Relaxed structures from a DFT study of the bcc Mo(110) / MnP-type PdSi(010) junction

They can include metastable forms and reference structures, such as a clean host or a free molecule. Learned potentials proposed many of the starting structures, and made any amorphous part.

The stack (Mo75Pd45Si45), relaxed in r2SCAN under constraints:
165
Lattice="8.2389 0 0 3.3121 12.6233 0 0 0 35" pbc="T T F"
Mo 0.88 1.262 6.5
Mo 3.627 1.262 6.5
Mo 6.373 1.262 6.5
Mo 2.641 3.787 6.5
Mo 5.388 3.787 6.5
Mo 8.134 3.787 6.5
Mo 1.656 6.312 6.5
Mo 4.402 6.312 6.5
Mo 7.149 6.312 6.5
Mo 3.417 8.836 6.5
Mo 6.163 8.836 6.5
Mo 8.91 8.836 6.5
Mo 5.178 11.361 6.5
Mo 7.924 11.361 6.5
Mo 10.671 11.361 6.5
Mo 0 0 8.736
Mo 2.746 0 8.736
Mo 5.493 0 8.736
Mo 1.761 2.525 8.736
Mo 4.507 2.525 8.736
Mo 7.254 2.525 8.736
Mo 3.522 5.049 8.736
Mo 6.268 5.049 8.736
Mo 9.014 5.049 8.736
Mo 2.537 7.574 8.736
Mo 5.283 7.574 8.736
Mo 8.029 7.574 8.736
Mo 4.297 10.099 8.736
Mo 7.044 10.099 8.736
Mo 9.79 10.099 8.736
Mo 0.882 1.255 10.976
Mo 3.622 1.26 10.977
Mo 6.37 1.258 10.968
Mo 2.639 3.783 10.966
Mo 5.382 3.789 10.965
Mo 8.132 3.786 10.958
Mo 4.395 6.312 10.966
Mo 7.143 6.317 10.968
Mo 9.89 6.319 10.963
Mo 3.424 8.842 10.973
Mo 6.165 8.836 10.973
Mo 8.912 8.838 10.976
Mo 5.183 11.363 10.98
Mo 7.927 11.36 10.98
Mo 10.67 11.362 10.984
Mo 0.006 0.01 13.216
Mo 2.752 0.004 13.235
Mo 5.481 0.004 13.223
Mo 1.75 2.51 13.21
Mo 4.485 2.523 13.195
Mo 7.247 2.515 13.169
Mo 6.254 5.045 13.181
Mo 9.009 5.046 13.165
Mo 3.502 5.058 13.192
Mo 2.529 7.569 13.196
Mo 5.279 7.573 13.206
Mo 8.031 7.576 13.213
Mo 4.304 10.102 13.2
Mo 7.066 10.102 13.216
Mo 9.806 10.106 13.223
Mo 5.33 3.792 15.34
Mo 8.151 3.767 15.335
Mo 6.403 1.318 15.386
Mo 2.601 3.782 15.426
Mo 7.102 6.262 15.394
Mo 9.843 6.295 15.381
Mo 3.446 8.807 15.413
Mo 6.223 8.83 15.402
Mo 8.946 8.867 15.447
Mo 5.208 11.338 15.385
Mo 10.685 11.401 15.448
Mo 0.877 1.239 15.5
Mo 3.557 1.319 15.488
Mo 4.352 6.277 15.46
Mo 7.982 11.391 15.47
Si 5.081 0.759 17.449
Si 6.885 3.106 17.358
Si 8.61 5.047 17.443
Si 5.64 7.403 17.361
Si 2.374 7.544 17.409
Si 7.415 9.821 17.539
Si 10.798 9.949 17.475
Si 4.042 12.103 17.538
Si 3.91 3.005 17.566
Pd 8.068 7.404 17.744
Pd 5.518 5.018 17.85
Pd 6.464 12.082 17.76
Pd 2.74 5.216 17.907
Pd 4.971 9.703 17.862
Pd 1.478 2.792 18.034
Pd 7.408 1.063 18.303
Pd 9.166 11.316 18.413
Pd 4.142 7.239 19.194
Si 8.538 9.264 19.723
Si 1.031 1.046 19.824
Pd 3.432 1.461 19.757
Pd 5.879 2.961 19.843
Si 1.343 4.607 19.864
Pd 7.337 5.577 19.927
Si 5.669 0.505 20.04
Pd 9.722 7.11 19.993
Pd 2.763 9.757 19.994
Pd 5.277 11.457 20.145
Si 4.927 5.178 20.16
Si 5.163 9.098 20.225
Si 4.108 3.123 21.544
Si 7.588 3.778 21.519
Si 7.025 12.281 21.542
Pd 7.483 1.324 21.585
Pd 1.688 2.888 21.583
Si 7.943 7.378 21.579
Si 3.135 7.969 21.622
Pd 6.99 9.709 21.635
Si 3.478 11.608 21.637
Pd 3.059 5.452 21.684
Pd 5.536 7.097 21.715
Pd 9.333 11.364 21.706
Si 0.965 1.074 23.307
Pd 3.398 1.325 23.339
Pd 5.822 2.948 23.33
Si 1.329 4.625 23.321
Pd 7.259 5.502 23.33
Pd 9.659 7.133 23.327
Si 8.682 9.449 23.344
Pd 2.846 9.749 23.342
Pd 5.271 11.378 23.335
Si 5.734 0.481 23.353
Si 4.834 5.237 23.352
Si 5.174 8.894 23.354
Pd 7.482 1.302 25.037
Pd 1.679 2.916 25.037
Si 4.089 3.179 25.037
Si 7.572 3.777 25.037
Pd 3.093 5.51 25.037
Pd 5.529 7.124 25.037
Si 7.939 7.387 25.037
Si 3.183 7.984 25.037
Pd 6.944 9.718 25.037
Pd 9.38 11.332 25.037
Si 3.551 11.595 25.037
Si 7.033 12.192 25.037
Si 5.729 0.455 26.748
Si 0.973 1.052 26.748
Pd 3.383 1.316 26.748
Pd 5.819 2.929 26.748
Si 1.34 4.663 26.748
Si 4.823 5.26 26.748
Pd 7.233 5.523 26.748
Pd 9.669 7.137 26.748
Si 5.191 8.871 26.748
Si 8.673 9.468 26.748
Pd 2.844 9.731 26.748
Pd 5.28 11.345 26.748
Pd 7.482 1.302 28.459
Pd 1.679 2.916 28.459
Si 4.089 3.179 28.459
Si 7.572 3.777 28.459
Pd 3.093 5.51 28.459
Pd 5.529 7.124 28.459
Si 7.939 7.387 28.459
Si 3.183 7.984 28.459
Pd 6.944 9.718 28.459
Pd 9.38 11.332 28.459
Si 3.551 11.595 28.459
Si 7.033 12.192 28.459

The stack (Mo75Pd45Si45), relaxed in r2SCAN under constraints:
165
Lattice="8.2389 0 0 3.3121 12.6233 0 0 0 35" pbc="T T F"
Mo 0.88 1.262 6.5
Mo 3.627 1.262 6.5
Mo 6.373 1.262 6.5
Mo 2.641 3.787 6.5
Mo 5.388 3.787 6.5
Mo 8.134 3.787 6.5
Mo 1.656 6.312 6.5
Mo 4.402 6.312 6.5
Mo 7.149 6.312 6.5
Mo 3.417 8.836 6.5
Mo 6.163 8.836 6.5
Mo 8.91 8.836 6.5
Mo 5.178 11.361 6.5
Mo 7.924 11.361 6.5
Mo 10.671 11.361 6.5
Mo 0 0 8.736
Mo 2.746 0 8.736
Mo 5.493 0 8.736
Mo 1.761 2.525 8.736
Mo 4.507 2.525 8.736
Mo 7.254 2.525 8.736
Mo 3.522 5.049 8.736
Mo 6.268 5.049 8.736
Mo 9.014 5.049 8.736
Mo 2.537 7.574 8.736
Mo 5.283 7.574 8.736
Mo 8.029 7.574 8.736
Mo 4.297 10.099 8.736
Mo 7.044 10.099 8.736
Mo 9.79 10.099 8.736
Mo 0.88 1.262 10.96
Mo 3.626 1.258 10.967
Mo 6.369 1.265 10.966
Mo 2.637 3.794 10.965
Mo 5.382 3.787 10.967
Mo 8.13 3.793 10.969
Mo 1.659 6.314 10.976
Mo 4.41 6.317 10.973
Mo 7.151 6.311 10.974
Mo 3.417 8.837 10.984
Mo 6.17 8.838 10.98
Mo 8.913 8.836 10.981
Mo 5.181 11.354 10.976
Mo 7.921 11.359 10.978
Mo 10.668 11.357 10.97
Mo 1.757 2.522 13.168
Mo 4.489 2.534 13.193
Mo 7.241 2.521 13.183
Mo 3.516 5.045 13.198
Mo 6.266 5.049 13.207
Mo 9.018 5.053 13.214
Mo 2.553 7.582 13.222
Mo 5.29 7.577 13.2
Mo 8.052 7.578 13.216
Mo 4.306 10.11 13.216
Mo 7.052 10.104 13.236
Mo 9.781 10.104 13.225
Mo 6.049 12.61 13.21
Mo 8.784 12.622 13.197
Mo 11.546 12.613 13.172
Mo 0.9 1.243 15.34
Mo 6.318 1.268 15.342
Mo 3.588 1.258 15.425
Mo 8.091 3.738 15.398
Mo 2.592 3.772 15.384
Mo 1.695 6.343 15.447
Mo 4.435 6.285 15.416
Mo 7.212 6.305 15.402
Mo 6.198 8.811 15.385
Mo 3.434 8.876 15.446
Mo 10.701 11.415 15.394
Mo 5.341 3.753 15.464
Mo 8.972 8.866 15.471
Mo 5.177 11.339 15.499
Mo 7.86 11.416 15.491
Si 7.87 0.58 17.361
Si 1.358 2.52 17.448
Si 6.636 4.878 17.365
Si 3.373 5.024 17.41
Si 8.411 7.296 17.54
Si 3.561 7.433 17.478
Si 5.028 9.583 17.529
Si 9.377 10.867 17.466
Si 4.902 0.489 17.562
Pd 9.07 4.879 17.744
Pd 7.452 9.556 17.759
Pd 6.509 2.492 17.858
Pd 3.729 2.697 17.904
Pd 5.968 7.176 17.867
Pd 2.474 0.269 18.035
Pd 3.478 11.166 18.312
Pd 10.161 8.795 18.411
Pd 5.142 4.711 19.199
Si 9.537 6.739 19.72
Pd 7.753 11.564 19.746
Si 5.349 11.145 19.823
Pd 6.888 0.44 19.861
Si 2.347 2.084 19.866
Pd 8.341 3.052 19.928
Pd 2.484 4.586 19.996
Pd 3.761 7.233 19.996
Si 9.987 10.603 20.046
Si 5.934 2.655 20.171
Si 6.162 6.575 20.227
Pd 6.284 8.935 20.153
Si 5.112 0.596 21.547
Si 0.356 1.255 21.525
Si 8.03 9.759 21.544
Pd 2.695 0.363 21.581
Si 8.948 4.853 21.583
Si 4.135 5.447 21.625
Pd 7.995 7.184 21.634
Si 4.482 9.08 21.641
Pd 3.564 11.422 21.59
Pd 4.064 2.931 21.688
Pd 6.541 4.574 21.718
Pd 10.338 8.841 21.714
Pd 6.826 0.423 23.334
Si 2.336 2.099 23.323
Pd 8.263 2.977 23.334
Pd 2.423 4.607 23.332
Si 9.684 6.924 23.345
Pd 3.849 7.222 23.347
Pd 6.274 8.852 23.338
Si 5.283 11.173 23.31
Pd 7.715 11.423 23.343
Si 5.838 2.714 23.355
Si 6.18 6.37 23.358
Si 10.053 10.581 23.359
Pd 2.684 0.391 25.04
Si 5.094 0.654 25.04
Si 0.338 1.251 25.04
Pd 4.099 2.985 25.04
Pd 6.535 4.599 25.04
Si 8.945 4.862 25.04
Si 4.188 5.459 25.04
Pd 7.949 7.193 25.04
Pd 10.385 8.806 25.04
Si 4.556 9.07 25.04
Si 8.039 9.667 25.04
Pd 3.56 11.401 25.04
Pd 6.824 0.404 26.751
Si 2.346 2.138 26.751
Si 5.828 2.735 26.751
Pd 8.238 2.998 26.751
Pd 2.435 4.612 26.751
Si 6.196 6.346 26.751
Si 9.678 6.943 26.751
Pd 3.849 7.206 26.751
Pd 6.286 8.82 26.751
Si 10.046 10.553 26.751
Si 5.29 11.15 26.751
Pd 7.7 11.414 26.751
Pd 2.684 0.391 28.462
Si 5.094 0.654 28.462
Si 0.338 1.251 28.462
Pd 4.099 2.985 28.462
Pd 6.535 4.599 28.462
Si 8.945 4.862 28.462
Si 4.188 5.459 28.462
Pd 7.949 7.193 28.462
Pd 10.385 8.806 28.462
Si 4.556 9.07 28.462
Si 8.039 9.667 28.462
Pd 3.56 11.401 28.462

The stack (Mo75Pd44Si44), relaxed in r2SCAN under constraints:
163
Lattice="8.2389 0 0 3.3121 12.6233 0 0 0 35" pbc="T T F"
Mo 0.88 1.262 6.5
Mo 3.627 1.262 6.5
Mo 6.373 1.262 6.5
Mo 2.641 3.787 6.5
Mo 5.388 3.787 6.5
Mo 8.134 3.787 6.5
Mo 1.656 6.312 6.5
Mo 4.402 6.312 6.5
Mo 7.149 6.312 6.5
Mo 3.417 8.836 6.5
Mo 6.163 8.836 6.5
Mo 8.91 8.836 6.5
Mo 5.178 11.361 6.5
Mo 7.924 11.361 6.5
Mo 10.671 11.361 6.5
Mo 0 0 8.736
Mo 2.746 0 8.736
Mo 5.493 0 8.736
Mo 1.761 2.525 8.736
Mo 4.507 2.525 8.736
Mo 7.254 2.525 8.736
Mo 3.522 5.049 8.736
Mo 6.268 5.049 8.736
Mo 9.014 5.049 8.736
Mo 2.537 7.574 8.736
Mo 5.283 7.574 8.736
Mo 8.029 7.574 8.736
Mo 4.297 10.099 8.736
Mo 7.044 10.099 8.736
Mo 9.79 10.099 8.736
Mo 0.88 1.258 10.961
Mo 3.631 1.256 10.957
Mo 6.369 1.266 10.971
Mo 2.644 3.789 10.971
Mo 5.383 3.794 10.962
Mo 8.13 3.791 10.96
Mo 4.399 6.319 10.972
Mo 7.143 6.321 10.976
Mo 9.889 6.322 10.966
Mo 3.421 8.831 10.989
Mo 6.169 8.836 10.983
Mo 8.919 8.835 10.982
Mo 5.178 11.353 10.969
Mo 7.94 11.352 10.964
Mo 10.674 11.353 10.981
Mo 8.233 0.003 13.19
Mo 1.769 2.522 13.171
Mo 4.504 2.518 13.208
Mo 7.235 2.525 13.168
Mo 3.483 5.058 13.199
Mo 6.24 5.077 13.205
Mo 9.002 5.059 13.172
Mo 2.559 7.587 13.232
Mo 5.276 7.567 13.227
Mo 8.039 7.573 13.237
Mo 4.296 10.099 13.233
Mo 7.058 10.091 13.185
Mo 9.801 10.084 13.238
Mo 6.09 12.601 13.16
Mo 8.831 12.622 13.218
Mo 8.137 3.82 15.248
Mo 0.914 1.211 15.32
Mo 5.281 3.824 15.314
Mo 3.579 1.223 15.354
Mo 9.883 6.296 15.395
Mo 6.233 8.865 15.36
Mo 7.965 11.333 15.395
Mo 5.141 11.388 15.396
Mo 2.635 3.729 15.453
Mo 4.423 6.309 15.486
Mo 7.131 6.263 15.513
Mo 8.921 8.809 15.502
Mo 10.689 11.396 15.452
Mo 6.391 1.316 15.564
Mo 3.382 8.877 15.553
Si 8.304 2.392 17.346
Si 4.512 2.331 17.385
Si 5.121 7.961 17.367
Si 6.609 10.93 17.424
Si 8.751 12.512 17.434
Si 2.907 6.893 17.491
Si 8.625 6.866 17.566
Si 4.075 10.559 17.562
Pd 6.455 3.658 17.663
Pd 9.303 4.581 17.652
Pd 9.902 10.323 17.902
Pd 7.998 0.167 17.953
Pd 2.273 1.941 18.079
Pd 3.847 4.641 18.061
Pd 7.447 8.816 18.1
Pd 6.359 6.222 18.349
Pd 3.542 8.759 19.327
Pd 4.098 0.403 19.521
Si 1.582 0.128 19.609
Si 9.313 8.569 19.611
Si 2.041 3.765 19.713
Pd 2.106 6.296 19.725
Pd 5.887 10.51 19.732
Si 9.701 12.128 19.722
Si 5.546 4.306 19.81
Pd 6.571 1.958 19.863
Si 5.809 8.028 19.857
Pd 7.944 4.624 20.049
Pd 2.354 1.922 21.312
Si 4.749 2.205 21.341
Si 3.806 7.114 21.315
Pd 10.032 10.348 21.337
Si 7.674 11.313 21.289
Si 8.271 2.751 21.431
Pd 3.741 4.574 21.396
Si 8.592 6.522 21.412
Pd 7.599 8.829 21.402
Si 4.183 10.615 21.395
Pd 8.143 0.293 21.466
Pd 6.143 6.226 21.464
Si 1.653 0.106 23.107
Pd 4.057 0.374 23.087
Pd 6.467 1.983 23.119
Si 2.021 3.697 23.075
Si 5.483 4.307 23.1
Pd 7.915 4.565 23.089
Pd 2.086 6.215 23.111
Si 5.831 7.959 23.135
Si 9.332 8.537 23.095
Pd 3.501 8.806 23.104
Pd 5.942 10.423 23.116
Si 9.682 12.107 23.094
Pd 8.138 0.356 24.805
Pd 2.335 1.97 24.805
Si 4.745 2.233 24.805
Si 8.228 2.831 24.805
Pd 3.749 4.564 24.805
Pd 6.186 6.178 24.805
Si 8.596 6.441 24.805
Si 3.839 7.038 24.805
Pd 7.6 8.772 24.805
Pd 10.036 10.386 24.805
Si 4.207 10.649 24.805
Si 7.69 11.246 24.805
Si 1.629 0.106 26.516
Pd 4.039 0.37 26.516
Pd 6.475 1.983 26.516
Si 1.997 3.717 26.516
Si 5.479 4.314 26.516
Pd 7.889 4.578 26.516
Pd 2.086 6.191 26.516
Si 5.847 7.925 26.516
Si 9.329 8.522 26.516
Pd 3.5 8.785 26.516
Pd 5.937 10.399 26.516
Si 9.697 12.133 26.516
Pd 8.138 0.356 28.227
Pd 2.335 1.97 28.227
Si 4.745 2.233 28.227
Si 8.228 2.831 28.227
Pd 3.749 4.564 28.227
Pd 6.186 6.178 28.227
Si 8.596 6.441 28.227
Si 3.839 7.038 28.227
Pd 7.6 8.772 28.227
Pd 10.036 10.386 28.227
Si 4.207 10.649 28.227
Si 7.69 11.246 28.227

The stack (Mo75Pd43Si43), relaxed in r2SCAN under constraints:
161
Lattice="8.2389 0 0 3.3121 12.6233 0 0 0 35" pbc="T T F"
Mo 0.88 1.262 6.5
Mo 3.627 1.262 6.5
Mo 6.373 1.262 6.5
Mo 2.641 3.787 6.5
Mo 5.388 3.787 6.5
Mo 8.134 3.787 6.5
Mo 1.656 6.312 6.5
Mo 4.402 6.312 6.5
Mo 7.149 6.312 6.5
Mo 3.417 8.836 6.5
Mo 6.163 8.836 6.5
Mo 8.91 8.836 6.5
Mo 5.178 11.361 6.5
Mo 7.924 11.361 6.5
Mo 10.671 11.361 6.5
Mo 0 0 8.736
Mo 2.746 0 8.736
Mo 5.493 0 8.736
Mo 1.761 2.525 8.736
Mo 4.507 2.525 8.736
Mo 7.254 2.525 8.736
Mo 3.522 5.049 8.736
Mo 6.268 5.049 8.736
Mo 9.014 5.049 8.736
Mo 2.537 7.574 8.736
Mo 5.283 7.574 8.736
Mo 8.029 7.574 8.736
Mo 4.297 10.099 8.736
Mo 7.044 10.099 8.736
Mo 9.79 10.099 8.736
Mo 0.881 1.264 10.976
Mo 3.624 1.264 10.979
Mo 6.376 1.259 10.979
Mo 2.638 3.786 10.969
Mo 5.388 3.781 10.968
Mo 8.136 3.778 10.972
Mo 4.406 6.31 10.967
Mo 7.148 6.306 10.966
Mo 9.888 6.311 10.966
Mo 3.422 8.837 10.955
Mo 6.174 8.834 10.975
Mo 8.903 8.838 10.966
Mo 5.18 11.368 10.976
Mo 7.922 11.367 10.974
Mo 10.667 11.364 10.974
Mo 2.528 7.574 13.142
Mo 2.756 0.005 13.232
Mo 5.483 0.013 13.221
Mo 1.758 2.522 13.224
Mo 4.482 2.521 13.186
Mo 7.233 2.5 13.223
Mo 8.998 5.044 13.19
Mo 3.521 5.057 13.176
Mo 6.284 5.051 13.195
Mo 5.306 7.556 13.186
Mo 8.021 7.585 13.248
Mo 4.337 10.111 13.168
Mo 7.047 10.096 13.219
Mo 9.786 10.112 13.18
Mo 3.328 12.619 13.229
Mo 3.437 8.822 15.21
Mo 5.327 3.797 15.329
Mo 9.896 6.327 15.34
Mo 6.358 1.194 15.431
Mo 8.147 3.691 15.412
Mo 2.615 3.848 15.406
Mo 4.387 6.322 15.416
Mo 6.156 8.829 15.431
Mo 10.687 11.315 15.365
Mo 7.963 11.383 15.416
Mo 0.894 1.209 15.483
Mo 3.604 1.343 15.525
Mo 7.093 6.288 15.507
Mo 8.882 8.868 15.48
Mo 5.242 11.401 15.466
Si 8.873 5.125 17.285
Si 2.524 7.928 17.321
Si 6.613 3.995 17.411
Si 4.165 3.278 17.531
Si 7.921 7.733 17.548
Pd 4.151 9.863 17.492
Si 3.66 12.221 17.496
Si 7.129 12.502 17.601
Pd 3 5.628 17.846
Pd 7.048 10.037 17.796
Pd 7.532 1.739 17.902
Pd 1.772 3.038 17.872
Pd 5.491 7.41 17.858
Pd 9.496 11.571 17.91
Pd 7.306 5.764 19.217
Si 5.837 0.756 19.422
Pd 3.514 1.539 19.434
Si 4.833 5.545 19.388
Pd 5.356 11.683 19.429
Si 1.051 1.295 19.46
Pd 9.68 7.456 19.529
Si 5.254 9.186 19.513
Si 8.741 9.758 19.473
Pd 5.828 3.239 19.565
Si 1.375 4.9 19.609
Pd 2.86 10.045 19.828
Si 7.612 4.087 21.113
Pd 5.576 7.327 21.1
Pd 7.532 1.581 21.181
Pd 1.722 3.118 21.204
Si 4.11 3.433 21.215
Pd 3.117 5.743 21.207
Si 7.957 7.648 21.191
Si 3.238 8.185 21.192
Pd 6.974 9.988 21.179
Pd 9.378 11.673 21.209
Si 3.617 11.91 21.174
Si 7.051 12.469 21.172
Si 5.761 0.734 22.907
Si 1.007 1.3 22.896
Pd 3.423 1.581 22.918
Pd 5.865 3.204 22.9
Si 1.366 4.913 22.901
Si 4.871 5.523 22.885
Pd 7.282 5.791 22.891
Pd 9.706 7.398 22.911
Si 5.243 9.107 22.862
Si 8.72 9.737 22.879
Pd 2.904 9.984 22.866
Pd 5.319 11.611 22.916
Pd 7.519 1.558 24.598
Pd 1.716 3.172 24.598
Si 4.126 3.435 24.598
Si 7.608 4.032 24.598
Pd 3.13 5.766 24.598
Pd 5.566 7.38 24.598
Si 7.976 7.643 24.598
Si 3.22 8.24 24.598
Pd 6.98 9.974 24.598
Pd 9.417 11.587 24.598
Si 3.588 11.851 24.598
Si 7.07 12.448 24.598
Si 5.766 0.711 26.309
Si 1.009 1.308 26.309
Pd 3.419 1.572 26.309
Pd 5.855 3.185 26.309
Si 1.377 4.919 26.309
Si 4.86 5.516 26.309
Pd 7.27 5.779 26.309
Pd 9.706 7.393 26.309
Si 5.227 9.127 26.309
Si 8.71 9.724 26.309
Pd 2.881 9.987 26.309
Pd 5.317 11.601 26.309
Pd 7.519 1.558 28.02
Pd 1.716 3.172 28.02
Si 4.126 3.435 28.02
Si 7.608 4.032 28.02
Pd 3.13 5.766 28.02
Pd 5.566 7.38 28.02
Si 7.976 7.643 28.02
Si 3.22 8.24 28.02
Pd 6.98 9.974 28.02
Pd 9.417 11.587 28.02
Si 3.588 11.851 28.02
Si 7.07 12.448 28.02

The stack (Mo75Pd44Si44), relaxed in r2SCAN under constraints:
163
Lattice="8.2389 0 0 3.3121 12.6233 0 0 0 35" pbc="T T F"
Mo 0.88 1.262 6.5
Mo 3.627 1.262 6.5
Mo 6.373 1.262 6.5
Mo 2.641 3.787 6.5
Mo 5.388 3.787 6.5
Mo 8.134 3.787 6.5
Mo 1.656 6.312 6.5
Mo 4.402 6.312 6.5
Mo 7.149 6.312 6.5
Mo 3.417 8.836 6.5
Mo 6.163 8.836 6.5
Mo 8.91 8.836 6.5
Mo 5.178 11.361 6.5
Mo 7.924 11.361 6.5
Mo 10.671 11.361 6.5
Mo 0 0 8.736
Mo 2.746 0 8.736
Mo 5.493 0 8.736
Mo 1.761 2.525 8.736
Mo 4.507 2.525 8.736
Mo 7.254 2.525 8.736
Mo 3.522 5.049 8.736
Mo 6.268 5.049 8.736
Mo 9.014 5.049 8.736
Mo 2.537 7.574 8.736
Mo 5.283 7.574 8.736
Mo 8.029 7.574 8.736
Mo 4.297 10.099 8.736
Mo 7.044 10.099 8.736
Mo 9.79 10.099 8.736
Mo 0.874 1.266 10.972
Mo 3.631 1.265 10.967
Mo 6.378 1.265 10.965
Mo 2.641 3.791 10.973
Mo 5.393 3.788 10.972
Mo 8.134 3.791 10.983
Mo 4.404 6.31 10.981
Mo 7.148 6.312 10.986
Mo 9.888 6.308 10.975
Mo 3.416 8.829 10.97
Mo 6.162 8.832 10.969
Mo 8.917 8.833 10.97
Mo 5.176 11.363 10.956
Mo 7.929 11.36 10.963
Mo 10.67 11.363 10.967
Mo 2.737 0.002 13.159
Mo 5.502 0.005 13.195
Mo 8.218 0.013 13.202
Mo 1.76 2.506 13.206
Mo 4.517 2.518 13.169
Mo 7.265 2.518 13.232
Mo 9.011 5.036 13.231
Mo 3.52 5.054 13.194
Mo 6.283 5.066 13.212
Mo 2.534 7.571 13.213
Mo 5.279 7.567 13.229
Mo 8.02 7.583 13.233
Mo 4.287 10.091 13.176
Mo 7.053 10.097 13.167
Mo 9.794 10.097 13.195
Mo 5.379 3.759 15.314
Mo 5.153 11.375 15.277
Mo 7.922 11.372 15.336
Mo 3.644 1.245 15.393
Mo 2.681 3.723 15.402
Mo 9.883 6.325 15.406
Mo 3.445 8.851 15.379
Mo 6.191 8.924 15.42
Mo 10.666 11.34 15.437
Mo 6.396 1.224 15.488
Mo 0.894 1.258 15.506
Mo 8.167 3.794 15.486
Mo 4.381 6.245 15.494
Mo 7.098 6.361 15.459
Mo 8.91 8.885 15.458
Si 6.459 4.649 17.351
Si 2.696 7.503 17.36
Si 5.13 0.06 17.486
Si 2.212 2.317 17.494
Si 2.576 4.991 17.486
Si 7.699 7.955 17.536
Si 4.434 10.254 17.469
Si 7.6 2.225 17.576
Pd 5.821 12.521 17.569
Pd 4.811 2.497 17.664
Pd 5.186 7.833 17.65
Pd 8.48 5.713 17.825
Pd 10.264 9.765 17.821
Pd 7.521 10.321 17.792
Pd 11.208 12.412 17.943
Pd 4.65 5.25 18.71
Si 9.475 11.263 19.549
Si 8.984 7.59 19.637
Pd 6.243 1.157 19.711
Si 1.7 2.956 19.741
Pd 7.59 3.72 19.656
Si 4.733 11.986 19.699
Pd 3.139 7.98 19.78
Pd 5.606 9.661 19.779
Si 5.179 3.301 19.937
Pd 1.965 5.346 19.901
Si 5.498 7.235 19.946
Pd 7.197 12.181 19.924
Si 8.295 5.59 21.341
Pd 2.04 1.136 21.428
Si 4.48 1.361 21.438
Si 7.962 2.009 21.364
Pd 5.899 5.278 21.429
Pd 9.731 9.573 21.419
Si 3.894 9.871 21.39
Si 7.398 10.363 21.4
Pd 11.148 12.163 21.39
Si 3.59 6.226 21.459
Pd 7.313 7.925 21.459
Pd 3.451 3.671 21.562
Pd 7.632 3.752 23.131
Pd 1.785 5.388 23.106
Si 5.555 7.086 23.131
Si 9.06 7.703 23.148
Pd 5.641 9.583 23.144
Si 9.425 11.288 23.121
Si 4.638 11.9 23.109
Pd 7.073 12.141 23.119
Pd 6.201 1.152 23.16
Si 1.683 2.872 23.157
Si 5.228 3.457 23.185
Pd 3.23 7.979 23.165
Pd 2.053 1.14 24.843
Si 4.463 1.403 24.843
Si 7.945 2 24.843
Pd 3.467 3.734 24.843
Pd 5.903 5.347 24.843
Si 8.313 5.611 24.843
Si 3.557 6.208 24.843
Pd 7.317 7.941 24.843
Pd 9.754 9.555 24.843
Si 3.925 9.818 24.843
Si 7.407 10.416 24.843
Pd 11.168 12.149 24.843
Pd 6.192 1.153 26.554
Si 1.714 2.887 26.554
Si 5.197 3.484 26.554
Pd 7.607 3.747 26.554
Pd 1.804 5.361 26.554
Si 5.564 7.094 26.554
Si 9.047 7.691 26.554
Pd 3.218 7.955 26.554
Pd 5.654 9.568 26.554
Si 9.415 11.302 26.554
Si 4.658 11.899 26.554
Pd 7.068 12.163 26.554
Pd 2.053 1.14 28.265
Si 4.463 1.403 28.265
Si 7.945 2 28.265
Pd 3.467 3.734 28.265
Pd 5.903 5.347 28.265
Si 8.313 5.611 28.265
Si 3.557 6.208 28.265
Pd 7.317 7.941 28.265
Pd 9.754 9.555 28.265
Si 3.925 9.818 28.265
Si 7.407 10.416 28.265
Pd 11.168 12.149 28.265
